Relaxed structures from a DFT study of SiCl4 adsorbed on Ge(100)-(2×1), with one H on each dimer atom

They can include metastable forms and reference structures, such as a clean host or a free molecule. Learned potentials proposed many of the starting structures, and made any amorphous part.

A slab (Cl4Ge56H24Si), relaxed in r2SCAN+rVV10 with the first 32 atoms held:
85
Lattice="11.3135 0 0 0 11.3135 0 0 0 32" pbc="T T F"
H 3.677 0.849 5.007
H 9.331 0.846 5
H 4.808 1.98 5.007
H 10.467 1.982 5
H 0.846 3.674 5
H 6.505 3.677 5.007
H 1.982 4.811 5
H 7.637 4.808 5.007
H 3.674 6.503 5
H 9.334 6.505 5.007
H 4.811 7.639 5
H 10.465 7.637 5.007
H 0.849 9.334 5.007
H 6.503 9.331 5
H 1.98 10.465 5.007
H 7.639 10.467 5
Ge 2.828 0 5.937
Ge 8.485 0 5.937
Ge 0 2.828 5.937
Ge 5.657 2.828 5.937
Ge 2.828 5.657 5.937
Ge 8.485 5.657 5.937
Ge 0 8.485 5.937
Ge 5.657 8.485 5.937
Ge 1.414 1.414 7.352
Ge 7.071 1.414 7.352
Ge 4.243 4.243 7.352
Ge 9.899 4.243 7.352
Ge 1.414 7.071 7.352
Ge 7.071 7.071 7.352
Ge 4.243 9.899 7.352
Ge 9.899 9.899 7.352
Ge 11.291 0.022 8.76
Ge 2.805 2.85 8.756
Ge 8.508 2.806 8.76
Ge 0.021 5.633 8.757
Ge 5.636 5.678 8.758
Ge 2.849 8.464 8.758
Ge 8.464 8.508 8.757
Ge 5.68 11.292 8.757
Ge 4.243 1.414 10.08
Ge 7.072 4.242 10.086
Ge 9.899 7.071 10.081
Ge 1.413 9.9 10.086
Ge 9.899 1.414 10.259
Ge 1.407 4.235 10.251
Ge 4.242 7.071 10.251
Ge 7.079 9.907 10.252
Ge 2.829 0.004 11.445
Ge 5.656 2.825 11.445
Ge 8.489 5.657 11.445
Ge 11.31 8.485 11.445
Ge 8.489 0.004 11.726
Ge 11.309 2.824 11.726
Ge 2.821 5.65 11.698
Ge 5.664 8.492 11.699
Ge 1.499 1.326 13.014
Ge 6.986 1.502 13.015
Ge 4.312 4.159 12.989
Ge 9.811 4.327 13.014
Ge 7.154 7.001 12.989
Ge 1.331 7.141 12.989
Ge 9.987 9.815 13.015
Ge 4.172 9.983 12.989
Ge 6.16 5.153 14.236
Ge 2.325 8.989 14.236
Ge 5.122 0.53 14.265
Ge 3.362 2.299 14.265
Ge 7.917 3.396 14.253
Ge 10.784 6.191 14.265
Ge 9.014 7.951 14.265
Ge 0.568 10.746 14.253
H 5.488 0.146 15.709
H 2.996 2.683 15.709
H 8.232 3.082 15.72
H 5.787 5.526 15.681
H 11.168 5.825 15.709
H 8.63 8.317 15.709
H 2.698 8.616 15.681
H 0.254 11.06 15.72
Cl 8.716 0.229 16.521
Cl 11.078 2.592 16.54
Si 9.889 1.409 17.678
Cl 8.711 2.576 18.835
Cl 11.048 0.239 18.851

A slab (Cl4Ge56H24Si), relaxed in r2SCAN+rVV10 with the first 32 atoms held:
85
Lattice="11.3135 0 0 0 11.3135 0 0 0 32" pbc="T T F"
H 3.677 0.849 5.007
H 9.331 0.846 5
H 4.808 1.98 5.007
H 10.467 1.982 5
H 0.846 3.674 5
H 6.505 3.677 5.007
H 1.982 4.811 5
H 7.637 4.808 5.007
H 3.674 6.503 5
H 9.334 6.505 5.007
H 4.811 7.639 5
H 10.465 7.637 5.007
H 0.849 9.334 5.007
H 6.503 9.331 5
H 1.98 10.465 5.007
H 7.639 10.467 5
Ge 2.828 0 5.937
Ge 8.485 0 5.937
Ge 0 2.828 5.937
Ge 5.657 2.828 5.937
Ge 2.828 5.657 5.937
Ge 8.485 5.657 5.937
Ge 0 8.485 5.937
Ge 5.657 8.485 5.937
Ge 1.414 1.414 7.352
Ge 7.071 1.414 7.352
Ge 4.243 4.243 7.352
Ge 9.899 4.243 7.352
Ge 1.414 7.071 7.352
Ge 7.071 7.071 7.352
Ge 4.243 9.899 7.352
Ge 9.899 9.899 7.352
Ge 11.292 0.021 8.758
Ge 8.506 2.807 8.758
Ge 2.807 2.852 8.756
Ge 0.023 5.636 8.757
Ge 5.634 5.68 8.76
Ge 2.851 8.463 8.76
Ge 8.462 8.506 8.757
Ge 5.678 11.29 8.757
Ge 4.242 1.414 10.081
Ge 7.07 4.243 10.086
Ge 9.899 7.071 10.081
Ge 1.415 9.899 10.086
Ge 9.899 1.414 10.251
Ge 1.422 4.25 10.251
Ge 4.242 7.071 10.259
Ge 7.063 9.892 10.252
Ge 2.831 0.001 11.444
Ge 5.653 2.828 11.445
Ge 8.486 5.66 11.445
Ge -0.001 8.482 11.445
Ge 0.007 2.836 11.699
Ge 2.832 5.661 11.726
Ge 5.652 8.481 11.726
Ge 8.478 11.307 11.699
Ge 1.497 1.344 12.989
Ge 6.988 1.485 12.989
Ge 4.33 4.158 13.015
Ge 9.829 4.326 12.989
Ge 7.155 6.983 13.015
Ge 1.33 7.159 13.015
Ge 9.969 9.816 12.989
Ge 4.155 9.984 13.015
Ge 7.981 3.332 14.236
Ge 0.503 10.81 14.236
Ge 5.127 0.534 14.265
Ge 3.357 2.295 14.265
Ge 6.224 5.09 14.253
Ge 10.779 6.186 14.265
Ge 9.019 7.956 14.265
Ge 2.26 9.053 14.253
H 5.511 0.168 15.709
H 2.974 2.66 15.709
H 8.354 2.959 15.681
H 5.91 5.404 15.72
H 11.145 5.802 15.709
H 8.653 8.34 15.709
H 2.575 8.74 15.72
H 0.131 11.183 15.681
Cl 3.06 5.892 16.526
Cl 5.423 8.254 16.531
Si 4.24 7.072 17.677
Cl 5.406 5.902 18.843
Cl 3.069 8.24 18.841

A slab (Cl4Ge56H24Si), relaxed in r2SCAN+rVV10 with the first 32 atoms held:
85
Lattice="11.3135 0 0 0 11.3135 0 0 0 32" pbc="T T F"
H 3.677 0.849 5.007
H 9.331 0.846 5
H 4.808 1.98 5.007
H 10.467 1.982 5
H 0.846 3.674 5
H 6.505 3.677 5.007
H 1.982 4.811 5
H 7.637 4.808 5.007
H 3.674 6.503 5
H 9.334 6.505 5.007
H 4.811 7.639 5
H 10.465 7.637 5.007
H 0.849 9.334 5.007
H 6.503 9.331 5
H 1.98 10.465 5.007
H 7.639 10.467 5
Ge 2.828 0 5.937
Ge 8.485 0 5.937
Ge 0 2.828 5.937
Ge 5.657 2.828 5.937
Ge 2.828 5.657 5.937
Ge 8.485 5.657 5.937
Ge 0 8.485 5.937
Ge 5.657 8.485 5.937
Ge 1.414 1.414 7.352
Ge 7.071 1.414 7.352
Ge 4.243 4.243 7.352
Ge 9.899 4.243 7.352
Ge 1.414 7.071 7.352
Ge 7.071 7.071 7.352
Ge 4.243 9.899 7.352
Ge 9.899 9.899 7.352
Ge 11.291 0.023 8.759
Ge 8.51 2.806 8.756
Ge 2.805 2.85 8.758
Ge 0.022 5.632 8.757
Ge 5.636 5.679 8.758
Ge 2.85 8.465 8.757
Ge 8.463 8.506 8.759
Ge 5.677 11.291 8.758
Ge 4.239 1.413 10.085
Ge 7.077 4.244 10.08
Ge 9.899 7.067 10.082
Ge 1.415 9.902 10.085
Ge 9.902 1.417 10.256
Ge 1.411 4.24 10.256
Ge 4.242 7.074 10.252
Ge 7.07 9.9 10.253
Ge 5.663 2.827 11.434
Ge 0.002 8.481 11.438
Ge 2.823 0.004 11.454
Ge 8.487 5.655 11.45
Ge 8.486 0.001 11.709
Ge 11.312 2.829 11.725
Ge 2.826 5.658 11.707
Ge 5.655 8.487 11.713
Ge 1.492 1.332 13.023
Ge 6.989 1.498 12.998
Ge 4.329 4.162 12.981
Ge 9.816 4.327 13.018
Ge 7.152 6.991 13.002
Ge 1.331 7.152 12.999
Ge 9.983 9.814 12.988
Ge 4.159 9.983 13.005
Ge 3.373 2.306 14.247
Ge 5.128 0.534 14.26
Ge 7.941 3.363 14.263
Ge 6.178 5.128 14.254
Ge 10.781 6.199 14.266
Ge 9.015 7.961 14.256
Ge 2.297 9.012 14.261
Ge 0.524 10.767 14.262
H 5.503 0.165 15.706
H 3.042 2.73 15.684
H 8.292 2.982 15.711
H 5.792 5.5 15.697
H 11.163 5.846 15.713
H 8.64 8.345 15.698
H 2.671 8.634 15.706
H 0.116 11.102 15.703
Cl 11.281 2.772 16.534
Cl 2.213 0.715 17.854
Si 1.152 2.416 18.138
Cl 2.412 3.975 18.401
Cl 11.304 2.205 19.78

A slab (Cl4Ge56H24Si), relaxed in r2SCAN+rVV10 with the first 32 atoms held:
85
Lattice="11.3135 0 0 0 11.3135 0 0 0 32" pbc="T T F"
H 3.677 0.849 5.007
H 9.331 0.846 5
H 4.808 1.98 5.007
H 10.467 1.982 5
H 0.846 3.674 5
H 6.505 3.677 5.007
H 1.982 4.811 5
H 7.637 4.808 5.007
H 3.674 6.503 5
H 9.334 6.505 5.007
H 4.811 7.639 5
H 10.465 7.637 5.007
H 0.849 9.334 5.007
H 6.503 9.331 5
H 1.98 10.465 5.007
H 7.639 10.467 5
Ge 2.828 0 5.937
Ge 8.485 0 5.937
Ge 0 2.828 5.937
Ge 5.657 2.828 5.937
Ge 2.828 5.657 5.937
Ge 8.485 5.657 5.937
Ge 0 8.485 5.937
Ge 5.657 8.485 5.937
Ge 1.414 1.414 7.352
Ge 7.071 1.414 7.352
Ge 4.243 4.243 7.352
Ge 9.899 4.243 7.352
Ge 1.414 7.071 7.352
Ge 7.071 7.071 7.352
Ge 4.243 9.899 7.352
Ge 9.899 9.899 7.352
Ge 11.291 0.021 8.758
Ge 8.505 2.807 8.757
Ge 2.807 2.852 8.758
Ge 0.025 5.635 8.757
Ge 5.634 5.679 8.759
Ge 2.851 8.46 8.756
Ge 8.464 8.507 8.759
Ge 5.679 11.294 8.758
Ge 4.244 1.418 10.085
Ge 7.068 4.241 10.085
Ge 9.904 7.071 10.082
Ge 1.413 9.894 10.08
Ge 9.897 1.415 10.252
Ge 1.417 4.245 10.256
Ge 4.24 7.069 10.256
Ge 7.07 9.901 10.252
Ge 8.49 5.655 11.437
Ge 0.002 8.483 11.45
Ge 2.83 11.308 11.434
Ge 5.652 2.834 11.455
Ge 8.483 0.002 11.713
Ge 11.312 2.83 11.706
Ge 2.828 5.658 11.725
Ge 5.656 8.485 11.709
Ge 1.495 1.327 12.98
Ge 6.987 1.498 13.006
Ge 4.324 4.165 13.025
Ge 9.818 4.325 12.999
Ge 7.157 6.988 12.986
Ge 1.33 7.154 13.017
Ge 9.98 9.819 13.002
Ge 4.16 9.982 12.998
Ge 3.35 2.283 14.248
Ge 5.123 0.529 14.261
Ge 7.957 3.361 14.261
Ge 6.204 5.135 14.26
Ge 10.772 6.189 14.266
Ge 9.01 7.956 14.255
Ge 2.295 9.029 14.263
Ge 0.529 10.791 14.254
H 5.492 0.154 15.707
H 2.923 2.612 15.685
H 8.335 2.987 15.706
H 5.874 5.549 15.7
H 11.126 5.808 15.713
H 8.624 8.33 15.697
H 2.674 8.676 15.711
H 0.157 11.178 15.696
Cl 2.901 5.671 16.53
Cl 4.999 3.432 17.802
Si 3.315 4.504 18.134
Cl 1.764 3.251 18.467
Cl 3.59 5.684 19.752
